Relaxed structures: PbO on GaS

In the stack, the two sheets are strained by up to about 3% to share a cell.

The stack (Ga32O22Pb22S32), relaxed in r2SCAN+rVV10:
108
Lattice="12.6766 0 0 3.8534 13.7225 0 0 0 24.6815" pbc="T T F"
S 10.721 0.576 6.99
S 1.456 1.434 6.991
S 4.864 2.291 6.988
S 8.276 3.149 6.989
S 11.685 4.006 6.987
S 2.42 4.865 6.989
S 5.829 5.722 6.988
S 9.24 6.581 6.99
S 12.648 7.438 6.989
S 3.383 8.297 6.991
S 6.792 9.153 6.989
S 10.204 10.011 6.992
S 13.612 10.868 6.99
S 4.347 11.725 6.992
S 7.755 12.583 6.99
S 11.167 13.441 6.992
Ga 3.413 0.854 8.08
Ga 6.822 1.714 8.08
Ga 10.233 2.572 8.08
Ga 0.966 3.43 8.079
Ga 4.378 4.285 8.079
Ga 7.787 5.142 8.079
Ga 11.198 5.998 8.079
Ga 1.93 6.857 8.079
Ga 5.34 7.714 8.08
Ga 8.749 8.573 8.08
Ga 12.161 9.43 8.081
Ga 2.893 10.289 8.081
Ga 6.305 11.146 8.081
Ga 9.713 12.004 8.081
Ga 13.124 12.861 8.081
Ga 3.856 13.719 8.08
Ga 3.412 0.853 10.513
Ga 6.821 1.714 10.513
Ga 10.231 2.572 10.513
Ga 0.964 3.431 10.513
Ga 4.376 4.285 10.511
Ga 7.787 5.14 10.509
Ga 11.198 5.994 10.507
Ga 1.931 6.854 10.509
Ga 5.341 7.713 10.512
Ga 8.749 8.573 10.516
Ga 12.16 9.43 10.518
Ga 2.893 10.288 10.52
Ga 6.304 11.145 10.52
Ga 9.713 12.004 10.519
Ga 13.123 12.86 10.516
Ga 3.855 13.719 10.514
S 10.719 0.582 11.601
S 1.451 1.44 11.598
S 4.858 2.292 11.602
S 8.271 3.151 11.606
S 11.684 4.007 11.609
S 2.424 4.866 11.604
S 5.834 5.721 11.6
S 9.245 6.577 11.595
S 12.649 7.43 11.597
S 3.382 8.289 11.603
S 6.789 9.148 11.611
S 10.202 10.009 11.615
S 13.612 10.867 11.618
S 4.347 11.728 11.616
S 7.756 12.586 11.613
S 11.166 13.448 11.605
Pb 2.218 0.788 15.277
Pb 6.027 2.038 15.275
Pb 9.831 3.287 15.272
Pb 13.633 4.535 15.273
Pb 4.761 5.784 15.276
Pb 8.569 7.035 15.279
Pb 12.38 8.285 15.278
Pb 3.513 9.531 15.275
Pb 7.321 10.774 15.271
Pb 11.128 12.017 15.273
Pb 14.938 13.262 15.276
O 0.311 0.17 16.457
O 6.649 0.167 16.486
O 4.12 1.417 16.456
O 10.455 1.415 16.484
O 1.586 2.665 16.484
O 7.927 2.666 16.456
O 5.393 3.91 16.483
O 11.731 3.911 16.457
O 2.86 5.159 16.457
O 9.202 5.159 16.483
O 6.667 6.406 16.457
O 13.009 6.408 16.484
O 4.14 7.656 16.485
O 10.477 7.653 16.457
O 7.945 8.905 16.487
O 14.287 8.901 16.456
O 5.418 10.15 16.455
O 11.753 10.152 16.49
O 9.223 11.397 16.455
O 15.562 11.396 16.49
O 6.695 12.642 16.487
O 13.031 12.644 16.455
Pb 8.552 0.792 17.667
Pb 12.359 2.04 17.667
Pb 3.49 3.288 17.667
Pb 7.298 4.535 17.667
Pb 11.105 5.783 17.667
Pb 2.236 7.031 17.667
Pb 6.043 8.279 17.668
Pb 9.85 9.527 17.668
Pb 13.658 10.773 17.668
Pb 4.791 12.02 17.668
Pb 8.598 13.267 17.667
